Relaxed structures: GaP0.375Sb0.625/GaAs0.5625Sb0.4375 on GaAs(001)

Each layer is strained to the substrate's lattice, and an alloy is one quasirandom cell.

A superlattice of the two layers (As15Ga48P11Sb22), relaxed in r2SCAN:
96
Lattice="7.9917 0 0 0 7.9917 0 0 0 36.1409" pbc="T T T"
Ga 0.15 0 0.765
Ga 3.864 0.113 0.781
Ga 3.832 3.887 0.814
Ga 0.167 3.994 0.798
P 2.012 0.034 2.257
Sb 5.994 0.039 2.256
P 2.006 3.962 2.298
Sb 5.987 3.958 2.256
Ga 2.082 6.001 3.591
Ga 1.993 1.991 3.709
Ga 5.842 5.994 3.81
Ga 6.01 1.999 3.932
P 3.956 1.995 5.143
P 3.917 5.996 5.133
P 0.043 1.996 5.177
Sb 0.019 5.997 5.225
Ga 3.956 3.997 6.482
Ga 3.957 7.99 6.484
Ga 0.007 0.18 6.669
Ga 0.009 3.817 6.665
Sb 2.043 0.063 8.226
Sb 5.926 0.057 8.222
Sb 2.043 3.934 8.227
Sb 5.927 3.94 8.223
Ga 1.993 5.995 9.747
Ga 6.01 5.996 9.807
Ga 2.152 1.998 9.935
Ga 5.81 1.996 9.982
Sb 0.024 1.996 11.433
P 3.942 1.996 11.442
Sb 0.05 5.998 11.437
Sb 3.964 5.998 11.402
Ga 3.88 0.145 12.916
Ga 3.889 3.854 12.902
Ga 0.166 0.006 13.092
Ga 0.157 3.992 13.079
P 2.083 3.954 14.439
P 2.082 0.046 14.477
Sb 5.96 0.05 14.489
Sb 5.958 3.951 14.486
Ga 2.149 5.974 15.757
Ga 2.043 2.025 15.902
Ga 5.788 5.997 16.033
Ga 5.998 2.001 16.181
Sb 0.045 5.982 17.325
P 0.086 2.028 17.357
P 3.946 2.012 17.402
P 3.892 5.975 17.395
Ga 3.885 0.001 18.708
Ga 0.124 0.152 18.763
Ga 3.963 3.985 18.795
Ga 0.036 3.863 18.851
Sb 5.995 0.021 20.247
As 2.011 0.04 20.275
As 5.993 3.943 20.26
As 2.006 3.959 20.285
Ga 1.942 5.995 21.644
Ga 6.094 5.893 21.745
Ga 2.023 2 21.759
Ga 5.966 2.064 21.856
As 0.039 2.009 23.215
As 0.062 5.976 23.205
As 3.951 2.015 23.272
Sb 3.976 5.982 23.26
Ga 0.073 7.991 24.649
Ga 0.09 3.993 24.666
Ga 3.91 0.105 24.784
Ga 3.893 3.895 24.804
As 1.953 0.033 26.249
Sb 6.028 0.041 26.279
As 1.95 3.961 26.252
Sb 6.028 3.959 26.279
Ga 1.987 5.98 27.645
Ga 1.915 2.012 27.758
Ga 5.981 5.997 27.849
Ga 6.12 1.999 27.969
As 0.077 2.026 29.397
Sb 3.964 2.012 29.404
Sb 0.046 5.98 29.378
Sb 3.93 5.97 29.398
Ga 0.098 0.103 30.878
Ga 0.018 3.907 30.972
Ga 3.887 7.988 31.012
Ga 3.997 3.989 31.094
As 1.944 0.032 32.458
Sb 6.035 0.016 32.478
As 1.963 3.966 32.458
As 6.044 3.953 32.498
Ga 1.902 5.992 33.832
Ga 1.968 2.003 33.929
Ga 6.131 5.895 33.997
Ga 6.011 2.066 34.087
As 3.922 2.018 35.409
Sb 3.95 5.979 35.421
As 0.066 2.015 35.476
As 0.094 5.973 35.467
